Relaxed surfaces of CrVO3 (Ibca)

Miller indices refer to the conventional cell with roughly a = 9.4 Å, b = 9.4 Å, c = 9.4 Å. A slab's termination, or an adsorbate's site, needn't be the most stable one. Unless it was free, the lattice is the bulk crystal's, which may come from another functional.

A (111) slab with OH added as an adsorbate (Cr24HO73V24, net moment 71 μB), relaxed in r2SCAN+U with the first 40 atoms held:
122
Lattice="13.1724 0 0 6.4899 11.4847 0 0 0 21.9038" pbc="T T F"
O 8.154 10.682 6.049
O 13.331 1.911 6.134
O 18.226 10.754 6.115
O 3.48 1.796 6.408
O 10.174 2.155 6.353
O 6.436 7.835 6.374
O 6.549 2.065 6.502
O 8.406 4.719 6.512
O 5.175 5.026 6.486
O 11.482 10.902 6.544
O 11.472 4.692 6.599
O 16.835 7.712 6.575
V 7.982 8.948 6.845
Cr 0.143 0.102 6.948
V 1.787 2.604 6.929
V 8.411 2.769 6.852
V 4.882 3.078 6.855
Cr 6.917 6.023 6.877
Cr 10.321 0.29 6.988
Cr 6.667 0.206 7.113
V 11.907 2.836 7.098
Cr 3.497 5.847 7.052
Cr 9.952 5.771 7.083
V 18.18 9.048 7.083
Cr 9.693 11.443 7.151
Cr 12.931 5.651 7.306
O 14.719 6.569 7.329
O 11.522 7.141 7.318
V 15.221 8.5 7.266
V 11.643 9.12 7.259
O 13.583 9.682 7.374
O 8.501 0.806 7.637
O 3.078 3.973 7.575
O 8.515 7.061 7.553
O 9.699 9.485 7.736
O 16.441 10.007 7.75
O 13.64 3.861 7.755
O 1.64 0.916 8.02
O 11.793 0.975 8.007
O 6.667 9.868 8.003
O 5.232 3.05 8.77
O 8.32 3.169 8.751
O 6.643 5.706 8.754
O 6.437 0.203 9.017
O 10.103 5.581 8.99
O 3.642 6.03 8.959
O 3.789 0.12 9.138
O 11.524 3.284 9.146
O 13.031 5.891 9.207
O 4.867 8.504 9.181
O 15.011 8.477 9.244
O 11.806 8.948 9.217
V 8.182 1.203 9.542
Cr 3.641 4.095 9.502
V 14.92 6.528 9.493
V 8.38 6.563 9.531
V 11.408 7.019 9.5
Cr 13.561 9.835 9.508
Cr 6.749 3.969 9.723
Cr 13.311 3.965 9.705
Cr 10.006 9.714 9.669
Cr 16.556 9.706 9.698
V 2.056 0.922 9.884
V 5.08 1.344 9.898
V 11.704 1.408 9.916
Cr 9.802 3.846 9.937
V 5.283 6.724 9.874
Cr 6.371 9.573 9.886
O 18.097 10.941 10.144
O 13.602 2.032 10.211
O 9.674 7.844 10.214
O 8.161 10.439 10.159
O 15.079 10.909 10.218
O 15.097 4.651 10.277
O 3.341 2.345 10.42
O 7.025 7.728 10.38
O 9.816 1.908 10.47
O 6.815 2.211 10.636
O 5.162 4.772 10.665
O 8.246 4.862 10.696
O 11.857 7.049 11.362
O 14.854 6.964 11.398
O 13.295 9.547 11.39
O 16.671 9.403 11.638
O 10.321 9.981 11.583
O 12.963 4.078 11.655
O 4.918 0.882 11.842
O 4.99 7.123 11.789
O 10.337 3.957 11.926
O 6.31 9.719 11.993
V 8.312 10.324 12.05
O 1.929 0.8 12.136
O 11.899 1.363 12.078
Cr 13.684 2.281 12.119
V 17.906 10.909 12.126
Cr 10.281 8.054 12.188
Cr 3.496 2.169 12.327
V 14.731 5.1 12.308
Cr 6.82 7.743 12.285
V 14.945 10.364 12.315
Cr 9.944 2.052 12.372
Cr 16.328 7.641 12.417
Cr 13.33 7.846 12.45
Cr 6.526 1.898 12.499
V 11.681 5.37 12.452
V 11.972 10.484 12.525
V 5.089 5.159 12.556
O 8.207 2.829 12.831
O 1.969 3.248 12.813
V 8.691 4.82 12.776
O 6.997 5.859 12.833
O 9.935 6.241 12.759
O 8.492 8.604 12.816
O 9.8 0.2 12.853
O 5.046 3.222 12.89
O 7.028 0.102 12.995
O 3.305 5.766 13.037
O 13.296 6.034 13.266
O 14.911 8.661 13.291
O 11.795 8.757 13.334
O 9.013 4.589 14.537
H 8.584 3.789 14.863

A (111) slab with OH added as an adsorbate (Cr24HO73V24, net moment 73 μB), relaxed in r2SCAN+U with the first 40 atoms held:
122
Lattice="13.1724 0 0 6.4899 11.4847 0 0 0 21.9038" pbc="T T F"
O 8.154 10.682 6.049
O 13.331 1.911 6.134
O 18.226 10.754 6.115
O 3.48 1.796 6.408
O 10.174 2.155 6.353
O 6.436 7.835 6.374
O 6.549 2.065 6.502
O 8.406 4.719 6.512
O 5.175 5.026 6.486
O 11.482 10.902 6.544
O 11.472 4.692 6.599
O 16.835 7.712 6.575
V 7.982 8.948 6.845
Cr 0.143 0.102 6.948
V 1.787 2.604 6.929
V 8.411 2.769 6.852
V 4.882 3.078 6.855
Cr 6.917 6.023 6.877
Cr 10.321 0.29 6.988
Cr 6.667 0.206 7.113
V 11.907 2.836 7.098
Cr 3.497 5.847 7.052
Cr 9.952 5.771 7.083
V 18.18 9.048 7.083
Cr 9.693 11.443 7.151
Cr 12.931 5.651 7.306
O 14.719 6.569 7.329
O 11.522 7.141 7.318
V 15.221 8.5 7.266
V 11.643 9.12 7.259
O 13.583 9.682 7.374
O 8.501 0.806 7.637
O 3.078 3.973 7.575
O 8.515 7.061 7.553
O 9.699 9.485 7.736
O 16.441 10.007 7.75
O 13.64 3.861 7.755
O 1.64 0.916 8.02
O 11.793 0.975 8.007
O 6.667 9.868 8.003
O 6.636 5.709 8.748
O 5.229 3.05 8.769
O 8.326 3.168 8.751
O 6.441 0.203 9.019
O 10.112 5.586 8.988
O 3.636 6.031 8.961
O 3.789 0.117 9.141
O 11.522 3.287 9.146
O 13.022 5.895 9.203
O 4.867 8.502 9.179
O 15.009 8.474 9.246
O 11.805 8.952 9.22
V 8.19 1.211 9.548
Cr 3.648 4.093 9.503
V 14.921 6.528 9.493
V 8.377 6.557 9.539
V 11.41 7.021 9.466
Cr 13.566 9.837 9.504
Cr 6.756 3.975 9.722
Cr 13.302 3.96 9.703
Cr 9.997 9.714 9.674
Cr 16.559 9.706 9.699
V 2.055 0.918 9.887
V 5.083 1.346 9.895
V 11.698 1.41 9.919
V 5.283 6.723 9.873
Cr 6.374 9.568 9.886
Cr 9.801 3.858 9.951
O 18.099 10.939 10.143
O 13.601 2.038 10.208
O 9.691 7.832 10.223
O 8.159 10.438 10.158
O 15.082 10.906 10.221
O 15.092 4.651 10.278
O 3.343 2.346 10.416
O 7.024 7.725 10.387
O 9.821 1.92 10.484
O 6.821 2.214 10.637
O 5.161 4.772 10.666
O 8.24 4.885 10.669
O 11.889 7.02 11.348
O 14.822 6.957 11.408
O 13.298 9.539 11.389
O 16.672 9.396 11.638
O 10.305 9.984 11.588
O 12.959 4.093 11.658
O 4.918 0.877 11.832
O 4.972 7.12 11.784
O 10.376 4.006 11.921
O 6.32 9.718 11.999
O 1.927 0.796 12.118
O 11.916 1.357 12.078
Cr 13.683 2.275 12.115
V 8.29 10.308 12.062
V 17.91 10.913 12.124
Cr 10.3 8.067 12.194
Cr 3.504 2.166 12.322
V 14.741 5.074 12.281
Cr 6.809 7.72 12.296
V 14.952 10.366 12.312
Cr 9.95 2.067 12.399
V 11.67 5.451 12.426
Cr 16.318 7.631 12.409
Cr 6.548 1.887 12.504
Cr 13.328 7.874 12.45
V 11.97 10.501 12.512
V 5.097 5.154 12.56
O 9.808 0.196 12.844
O 1.971 3.24 12.811
V 8.663 4.777 12.831
O 8.505 8.572 12.809
O 8.222 2.745 12.884
O 5.046 3.214 12.888
O 6.942 5.873 12.886
O 10.125 6.261 12.867
O 7.03 0.085 12.991
O 3.271 5.755 13.019
O 13.195 5.985 13.259
O 14.905 8.656 13.294
O 11.811 8.775 13.327
O 9.25 4.509 14.557
H 8.828 3.726 14.929

A (111) slab with OH added as an adsorbate (Cr24HO73V24, net moment 71 μB), relaxed in r2SCAN+U with the first 40 atoms held:
122
Lattice="13.1724 0 0 6.4899 11.4847 0 0 0 21.9038" pbc="T T F"
O 8.154 10.682 6.049
O 13.331 1.911 6.134
O 18.226 10.754 6.115
O 3.48 1.796 6.408
O 10.174 2.155 6.353
O 6.436 7.835 6.374
O 6.549 2.065 6.502
O 8.406 4.719 6.512
O 5.175 5.026 6.486
O 11.482 10.902 6.544
O 11.472 4.692 6.599
O 16.835 7.712 6.575
V 7.982 8.948 6.845
Cr 0.143 0.102 6.948
V 1.787 2.604 6.929
V 8.411 2.769 6.852
V 4.882 3.078 6.855
Cr 6.917 6.023 6.877
Cr 10.321 0.29 6.988
Cr 6.667 0.206 7.113
V 11.907 2.836 7.098
Cr 3.497 5.847 7.052
Cr 9.952 5.771 7.083
V 18.18 9.048 7.083
Cr 9.693 11.443 7.151
Cr 12.931 5.651 7.306
O 14.719 6.569 7.329
O 11.522 7.141 7.318
V 15.221 8.5 7.266
V 11.643 9.12 7.259
O 13.583 9.682 7.374
O 8.501 0.806 7.637
O 3.078 3.973 7.575
O 8.515 7.061 7.553
O 9.699 9.485 7.736
O 16.441 10.007 7.75
O 13.64 3.861 7.755
O 1.64 0.916 8.02
O 11.793 0.975 8.007
O 6.667 9.868 8.003
O 8.31 3.166 8.747
O 6.631 5.712 8.75
O 5.227 3.046 8.772
O 6.438 0.205 9.019
O 10.107 5.583 8.987
O 3.643 6.029 8.961
O 3.791 0.119 9.142
O 11.523 3.286 9.146
O 13.032 5.891 9.208
O 4.867 8.502 9.183
O 15.012 8.476 9.245
O 11.807 8.947 9.218
V 8.183 1.206 9.541
Cr 3.638 4.093 9.502
V 14.919 6.526 9.493
V 8.381 6.561 9.527
V 11.41 7.016 9.503
Cr 13.562 9.835 9.509
Cr 6.747 3.974 9.717
Cr 13.308 3.965 9.707
Cr 10.009 9.711 9.669
Cr 16.555 9.705 9.697
V 2.056 0.922 9.884
V 5.083 1.344 9.902
V 11.702 1.413 9.914
Cr 9.798 3.855 9.939
V 5.28 6.722 9.881
Cr 6.369 9.573 9.883
O 18.099 10.941 10.145
O 13.604 2.032 10.209
O 9.672 7.84 10.217
O 8.162 10.435 10.163
O 15.081 10.909 10.217
O 15.096 4.65 10.276
O 3.342 2.341 10.424
O 7.02 7.728 10.381
O 9.816 1.909 10.466
O 6.819 2.218 10.645
O 5.158 4.774 10.672
O 8.234 4.885 10.662
O 11.852 7.043 11.366
O 14.856 6.959 11.4
O 13.3 9.544 11.389
O 16.674 9.398 11.636
O 10.329 9.975 11.584
O 12.962 4.078 11.656
O 5.005 7.113 11.811
O 4.926 0.887 11.852
O 10.317 3.97 11.9
O 6.307 9.702 12.002
V 8.331 10.325 12.049
O 1.929 0.798 12.141
O 11.901 1.369 12.073
Cr 13.68 2.288 12.116
V 17.905 10.922 12.122
Cr 10.289 8.038 12.183
Cr 3.491 2.165 12.329
V 14.708 5.099 12.308
Cr 6.821 7.775 12.273
V 14.95 10.365 12.31
Cr 9.947 2.072 12.368
Cr 16.325 7.645 12.419
Cr 6.531 1.905 12.506
V 11.645 5.366 12.48
Cr 13.329 7.84 12.454
V 11.981 10.481 12.528
V 5.039 5.146 12.564
O 9.805 0.202 12.841
O 1.971 3.251 12.808
V 8.61 4.847 12.792
O 9.964 6.231 12.837
O 8.49 8.602 12.813
O 8.233 2.839 12.874
O 5.042 3.224 12.898
O 7.046 5.815 12.85
O 7.038 0.108 12.987
O 3.301 5.765 13.049
O 13.295 6.031 13.268
O 14.914 8.662 13.29
O 11.807 8.759 13.335
O 9.152 4.561 14.519
H 8.749 3.738 14.824

A (111) slab with O added as an adsorbate (Cr24O73V24, net moment 70 μB), relaxed in r2SCAN+U with the first 40 atoms held:
121
Lattice="13.1724 0 0 6.4899 11.4847 0 0 0 21.9038" pbc="T T F"
O 8.154 10.682 6.049
O 13.331 1.911 6.134
O 18.226 10.754 6.115
O 3.48 1.796 6.408
O 10.174 2.155 6.353
O 6.436 7.835 6.374
O 6.549 2.065 6.502
O 8.406 4.719 6.512
O 5.175 5.026 6.486
O 11.482 10.902 6.544
O 11.472 4.692 6.599
O 16.835 7.712 6.575
V 7.982 8.948 6.845
Cr 0.143 0.102 6.948
V 1.787 2.604 6.929
V 8.411 2.769 6.852
V 4.882 3.078 6.855
Cr 6.917 6.023 6.877
Cr 10.321 0.29 6.988
Cr 6.667 0.206 7.113
V 11.907 2.836 7.098
Cr 3.497 5.847 7.052
Cr 9.952 5.771 7.083
V 18.18 9.048 7.083
Cr 9.693 11.443 7.151
Cr 12.931 5.651 7.306
O 14.719 6.569 7.329
O 11.522 7.141 7.318
V 15.221 8.5 7.266
V 11.643 9.12 7.259
O 13.583 9.682 7.374
O 8.501 0.806 7.637
O 3.078 3.973 7.575
O 8.515 7.061 7.553
O 9.699 9.485 7.736
O 16.441 10.007 7.75
O 13.64 3.861 7.755
O 1.64 0.916 8.02
O 11.793 0.975 8.007
O 6.667 9.868 8.003
O 6.625 5.712 8.746
O 5.224 3.043 8.771
O 8.325 3.163 8.751
O 6.44 0.204 9.019
O 10.113 5.581 8.987
O 3.641 6.028 8.961
O 3.791 0.118 9.143
O 11.522 3.286 9.153
O 13.031 5.891 9.208
O 4.866 8.502 9.181
O 15.01 8.475 9.245
O 11.806 8.947 9.218
V 8.185 1.206 9.543
Cr 3.639 4.092 9.502
V 8.379 6.547 9.535
V 14.919 6.525 9.492
V 11.408 7.016 9.498
Cr 13.562 9.835 9.508
Cr 6.754 3.976 9.713
Cr 13.308 3.961 9.703
Cr 10.008 9.709 9.668
Cr 16.556 9.704 9.696
V 2.056 0.92 9.884
V 5.083 1.345 9.899
V 11.699 1.412 9.915
V 5.28 6.721 9.877
Cr 6.37 9.57 9.882
Cr 9.789 3.862 9.959
O 18.099 10.94 10.147
O 13.603 2.028 10.209
O 9.673 7.841 10.216
O 8.162 10.434 10.164
O 15.082 10.908 10.217
O 15.096 4.649 10.276
O 3.341 2.34 10.425
O 7.021 7.728 10.377
O 9.817 1.916 10.479
O 6.816 2.214 10.639
O 8.231 4.885 10.635
O 5.159 4.774 10.671
O 11.849 7.044 11.367
O 14.852 6.958 11.4
O 13.298 9.542 11.39
O 16.674 9.393 11.635
O 10.33 9.969 11.587
O 12.96 4.074 11.65
O 5.005 7.114 11.807
O 4.929 0.887 11.855
O 10.328 3.952 11.984
O 6.311 9.698 12.003
O 1.929 0.795 12.141
O 11.902 1.361 12.079
Cr 13.68 2.28 12.117
V 8.324 10.322 12.051
V 17.907 10.914 12.123
Cr 10.283 8.045 12.177
Cr 3.492 2.164 12.33
V 14.716 5.096 12.304
Cr 6.822 7.76 12.27
V 14.951 10.361 12.308
Cr 9.952 2.063 12.377
V 11.66 5.358 12.443
Cr 16.325 7.64 12.417
Cr 6.527 1.919 12.502
Cr 13.327 7.84 12.452
V 11.986 10.486 12.531
V 5.059 5.15 12.561
O 9.806 0.193 12.844
O 8.239 2.889 12.81
O 1.968 3.247 12.808
O 9.919 6.195 12.772
O 8.494 8.596 12.813
O 5.04 3.223 12.893
O 7.029 5.82 12.86
O 7.047 0.116 12.973
V 8.626 4.842 12.974
O 3.303 5.759 13.038
O 13.287 6.024 13.26
O 14.913 8.657 13.289
O 11.799 8.756 13.335
O 8.791 4.7 14.537

A (111) slab with O added as an adsorbate (Cr24O73V24, net moment 74 μB), relaxed in r2SCAN+U with the first 40 atoms held:
121
Lattice="13.1724 0 0 6.4899 11.4847 0 0 0 21.9038" pbc="T T F"
O 8.154 10.682 6.049
O 13.331 1.911 6.134
O 18.226 10.754 6.115
O 3.48 1.796 6.408
O 10.174 2.155 6.353
O 6.436 7.835 6.374
O 6.549 2.065 6.502
O 8.406 4.719 6.512
O 5.175 5.026 6.486
O 11.482 10.902 6.544
O 11.472 4.692 6.599
O 16.835 7.712 6.575
V 7.982 8.948 6.845
Cr 0.143 0.102 6.948
V 1.787 2.604 6.929
V 8.411 2.769 6.852
V 4.882 3.078 6.855
Cr 6.917 6.023 6.877
Cr 10.321 0.29 6.988
Cr 6.667 0.206 7.113
V 11.907 2.836 7.098
Cr 3.497 5.847 7.052
Cr 9.952 5.771 7.083
V 18.18 9.048 7.083
Cr 9.693 11.443 7.151
Cr 12.931 5.651 7.306
O 14.719 6.569 7.329
O 11.522 7.141 7.318
V 15.221 8.5 7.266
V 11.643 9.12 7.259
O 13.583 9.682 7.374
O 8.501 0.806 7.637
O 3.078 3.973 7.575
O 8.515 7.061 7.553
O 9.699 9.485 7.736
O 16.441 10.007 7.75
O 13.64 3.861 7.755
O 1.64 0.916 8.02
O 11.793 0.975 8.007
O 6.667 9.868 8.003
O 6.631 5.707 8.745
O 5.231 3.049 8.766
O 8.343 3.164 8.759
O 6.445 0.2 9.019
O 10.117 5.581 8.988
O 3.635 6.032 8.96
O 3.789 0.113 9.143
O 11.516 3.284 9.149
O 13.022 5.895 9.202
O 4.874 8.504 9.178
O 15.01 8.472 9.247
O 11.797 8.956 9.223
Cr 3.65 4.092 9.503
V 8.374 6.542 9.543
V 14.92 6.525 9.49
V 11.407 7.025 9.462
Cr 13.563 9.832 9.503
V 8.19 1.206 9.552
Cr 6.759 3.976 9.721
Cr 13.303 3.956 9.692
Cr 9.972 9.717 9.68
Cr 16.565 9.701 9.698
V 2.048 0.915 9.886
V 5.08 1.346 9.889
V 11.692 1.405 9.92
V 5.283 6.724 9.873
Cr 6.393 9.572 9.886
Cr 9.788 3.859 9.956
O 13.589 2.037 10.198
O 9.684 7.829 10.219
O 8.153 10.467 10.157
O 15.082 10.901 10.223
O 18.105 10.933 10.152
O 15.091 4.649 10.275
O 3.346 2.35 10.412
O 7.024 7.72 10.385
O 9.821 1.927 10.502
O 6.816 2.208 10.632
O 8.245 4.882 10.649
O 5.164 4.771 10.663
O 11.87 7.004 11.35
O 14.805 6.95 11.407
O 13.285 9.531 11.388
O 12.949 4.089 11.632
O 16.677 9.387 11.639
O 10.252 9.97 11.619
O 4.913 0.867 11.831
O 4.969 7.114 11.785
O 6.365 9.724 12.017
O 1.918 0.796 12.079
O 11.915 1.338 12.086
Cr 13.681 2.263 12.103
O 10.38 3.976 12.053
V 8.29 10.297 12.114
V 17.909 10.894 12.133
Cr 10.27 8.032 12.186
Cr 3.5 2.163 12.314
V 14.735 5.069 12.275
Cr 6.82 7.693 12.296
V 14.946 10.356 12.308
Cr 9.952 2.048 12.41
V 11.692 5.418 12.408
Cr 16.311 7.618 12.402
Cr 13.314 7.869 12.449
Cr 6.543 1.89 12.499
V 11.958 10.493 12.518
V 5.106 5.149 12.557
O 9.804 0.179 12.841
O 8.224 2.773 12.841
O 1.96 3.234 12.801
O 10.082 6.226 12.82
O 8.498 8.524 12.824
O 5.04 3.206 12.877
O 6.935 5.857 12.89
O 7.026 0.078 12.98
V 8.694 4.754 13.036
O 3.26 5.742 13.004
O 13.18 5.96 13.271
O 14.898 8.645 13.286
O 11.799 8.762 13.321
O 8.888 4.656 14.601

A (111) slab with O added as an adsorbate (Cr24O73V24, net moment 70 μB), relaxed in r2SCAN+U with the first 40 atoms held:
121
Lattice="13.1724 0 0 6.4899 11.4847 0 0 0 21.9038" pbc="T T F"
O 8.154 10.682 6.049
O 13.331 1.911 6.134
O 18.226 10.754 6.115
O 3.48 1.796 6.408
O 10.174 2.155 6.353
O 6.436 7.835 6.374
O 6.549 2.065 6.502
O 8.406 4.719 6.512
O 5.175 5.026 6.486
O 11.482 10.902 6.544
O 11.472 4.692 6.599
O 16.835 7.712 6.575
V 7.982 8.948 6.845
Cr 0.143 0.102 6.948
V 1.787 2.604 6.929
V 8.411 2.769 6.852
V 4.882 3.078 6.855
Cr 6.917 6.023 6.877
Cr 10.321 0.29 6.988
Cr 6.667 0.206 7.113
V 11.907 2.836 7.098
Cr 3.497 5.847 7.052
Cr 9.952 5.771 7.083
V 18.18 9.048 7.083
Cr 9.693 11.443 7.151
Cr 12.931 5.651 7.306
O 14.719 6.569 7.329
O 11.522 7.141 7.318
V 15.221 8.5 7.266
V 11.643 9.12 7.259
O 13.583 9.682 7.374
O 8.501 0.806 7.637
O 3.078 3.973 7.575
O 8.515 7.061 7.553
O 9.699 9.485 7.736
O 16.441 10.007 7.75
O 13.64 3.861 7.755
O 1.64 0.916 8.02
O 11.793 0.975 8.007
O 6.667 9.868 8.003
O 6.629 5.711 8.745
O 5.223 3.044 8.768
O 8.332 3.163 8.753
O 6.438 0.198 9.02
O 10.112 5.582 8.991
O 3.64 6.028 8.958
O 3.787 0.118 9.141
O 11.524 3.291 9.155
O 13.034 5.892 9.204
O 4.867 8.502 9.179
O 15.01 8.468 9.245
O 11.805 8.946 9.219
V 8.186 1.207 9.547
Cr 3.648 4.092 9.505
V 8.376 6.546 9.547
V 14.921 6.52 9.466
V 11.408 7.013 9.503
Cr 13.56 9.829 9.501
Cr 6.758 3.974 9.713
Cr 13.307 3.97 9.697
Cr 10.002 9.711 9.672
Cr 16.559 9.705 9.694
V 2.055 0.921 9.883
V 5.08 1.341 9.902
V 11.696 1.417 9.915
V 5.285 6.722 9.87
Cr 6.372 9.568 9.89
Cr 9.786 3.862 9.969
O 18.093 10.944 10.139
O 13.606 2.041 10.202
O 9.68 7.838 10.223
O 8.159 10.442 10.169
O 15.079 10.9 10.219
O 15.102 4.66 10.303
O 3.339 2.345 10.415
O 7.017 7.727 10.388
O 9.819 1.913 10.484
O 6.812 2.208 10.632
O 8.227 4.883 10.644
O 5.163 4.772 10.663
O 14.83 6.934 11.382
O 11.878 7.024 11.373
O 13.296 9.519 11.386
O 12.969 4.105 11.631
O 16.676 9.389 11.627
O 10.319 9.991 11.583
O 4.969 7.111 11.791
O 4.904 0.89 11.853
O 10.335 3.953 11.995
O 6.307 9.72 11.998
O 1.921 0.828 12.148
O 11.925 1.367 12.078
Cr 13.675 2.305 12.096
V 8.308 10.331 12.062
V 17.922 10.927 12.115
Cr 10.282 8.047 12.18
Cr 3.505 2.188 12.317
V 14.694 5.141 12.32
Cr 6.808 7.735 12.296
V 14.954 10.36 12.298
Cr 9.93 2.043 12.396
Cr 16.319 7.639 12.372
Cr 13.334 7.856 12.438
Cr 6.544 1.892 12.5
V 11.606 5.36 12.465
V 11.969 10.48 12.513
V 5.134 5.153 12.553
O 1.973 3.331 12.741
O 8.216 2.762 12.842
O 9.992 6.268 12.806
O 8.489 8.605 12.802
O 9.816 0.173 12.851
O 5.041 3.229 12.885
O 16.38 5.726 12.937
O 6.924 5.879 12.901
O 7.038 0.086 12.952
V 8.683 4.771 13.029
O 13.399 5.935 13.277
O 14.918 8.643 13.269
O 11.835 8.761 13.334
O 8.903 4.628 14.589

A (111) slab with O2H added as an adsorbate (Cr24HO74V24, net moment 71 μB), relaxed in r2SCAN+U with the first 40 atoms held:
123
Lattice="13.1724 0 0 6.4899 11.4847 0 0 0 21.9038" pbc="T T F"
O 8.154 10.682 6.049
O 13.331 1.911 6.134
O 18.226 10.754 6.115
O 3.48 1.796 6.408
O 10.174 2.155 6.353
O 6.436 7.835 6.374
O 6.549 2.065 6.502
O 8.406 4.719 6.512
O 5.175 5.026 6.486
O 11.482 10.902 6.544
O 11.472 4.692 6.599
O 16.835 7.712 6.575
V 7.982 8.948 6.845
Cr 0.143 0.102 6.948
V 1.787 2.604 6.929
V 8.411 2.769 6.852
V 4.882 3.078 6.855
Cr 6.917 6.023 6.877
Cr 10.321 0.29 6.988
Cr 6.667 0.206 7.113
V 11.907 2.836 7.098
Cr 3.497 5.847 7.052
Cr 9.952 5.771 7.083
V 18.18 9.048 7.083
Cr 9.693 11.443 7.151
Cr 12.931 5.651 7.306
O 14.719 6.569 7.329
O 11.522 7.141 7.318
V 15.221 8.5 7.266
V 11.643 9.12 7.259
O 13.583 9.682 7.374
O 8.501 0.806 7.637
O 3.078 3.973 7.575
O 8.515 7.061 7.553
O 9.699 9.485 7.736
O 16.441 10.007 7.75
O 13.64 3.861 7.755
O 1.64 0.916 8.02
O 11.793 0.975 8.007
O 6.667 9.868 8.003
O 8.278 3.167 8.736
O 6.626 5.709 8.745
O 5.229 3.042 8.772
O 6.44 0.205 9.021
O 10.096 5.589 8.987
O 3.639 6.033 8.957
O 11.531 3.285 9.126
O 3.792 0.105 9.161
O 13.033 5.896 9.211
O 4.875 8.509 9.18
O 15.01 8.477 9.247
O 11.789 8.935 9.232
V 8.2 1.212 9.545
Cr 3.635 4.094 9.501
V 14.919 6.53 9.491
V 8.37 6.604 9.483
V 11.409 7.007 9.541
Cr 13.553 9.833 9.517
Cr 6.716 3.966 9.701
Cr 13.317 3.969 9.701
Cr 9.977 9.705 9.696
Cr 16.559 9.71 9.7
V 2.042 0.915 9.896
V 5.084 1.336 9.9
V 11.686 1.411 9.912
Cr 9.821 3.819 9.888
V 5.273 6.732 9.872
Cr 6.389 9.589 9.888
O 13.606 2.045 10.211
O 8.16 10.467 10.172
O 15.074 10.896 10.227
O 18.11 10.933 10.15
O 15.105 4.655 10.272
O 9.66 7.822 10.252
O 3.353 2.343 10.415
O 7.021 7.725 10.383
O 9.805 1.899 10.455
O 6.82 2.225 10.659
O 5.154 4.775 10.667
O 8.223 4.899 10.655
O 11.784 6.957 11.426
O 14.836 6.96 11.402
O 13.272 9.541 11.401
O 12.999 4.1 11.637
O 16.675 9.409 11.646
O 10.264 9.915 11.651
O 10.387 3.994 11.756
O 4.974 7.128 11.785
O 4.934 0.874 11.858
O 11.911 1.37 12.029
O 6.368 9.727 12.022
O 1.932 0.793 12.096
Cr 13.668 2.302 12.122
V 8.299 10.301 12.133
V 17.883 10.927 12.134
Cr 10.251 7.973 12.241
Cr 3.48 2.162 12.317
V 14.733 5.099 12.309
Cr 6.807 7.735 12.284
V 14.947 10.393 12.311
Cr 16.305 7.655 12.419
Cr 6.498 1.931 12.512
Cr 10.104 2.166 12.487
V 8.599 4.838 12.505
Cr 13.305 7.818 12.457
V 5.051 5.166 12.558
V 11.699 5.237 12.61
V 11.971 10.467 12.558
O 9.812 0.227 12.834
O 8.216 3.095 12.848
O 1.984 3.251 12.81
O 5.031 3.222 12.888
O 6.974 5.843 12.871
O 8.476 8.524 12.86
O 7.02 0.121 13.007
O 9.861 6.066 12.998
O 3.299 5.782 13.054
O 13.328 6.022 13.311
O 14.885 8.672 13.279
O 11.777 8.724 13.355
O 11.829 3.645 14.045
O 10.647 2.772 14.225
H 11.981 3.921 14.959
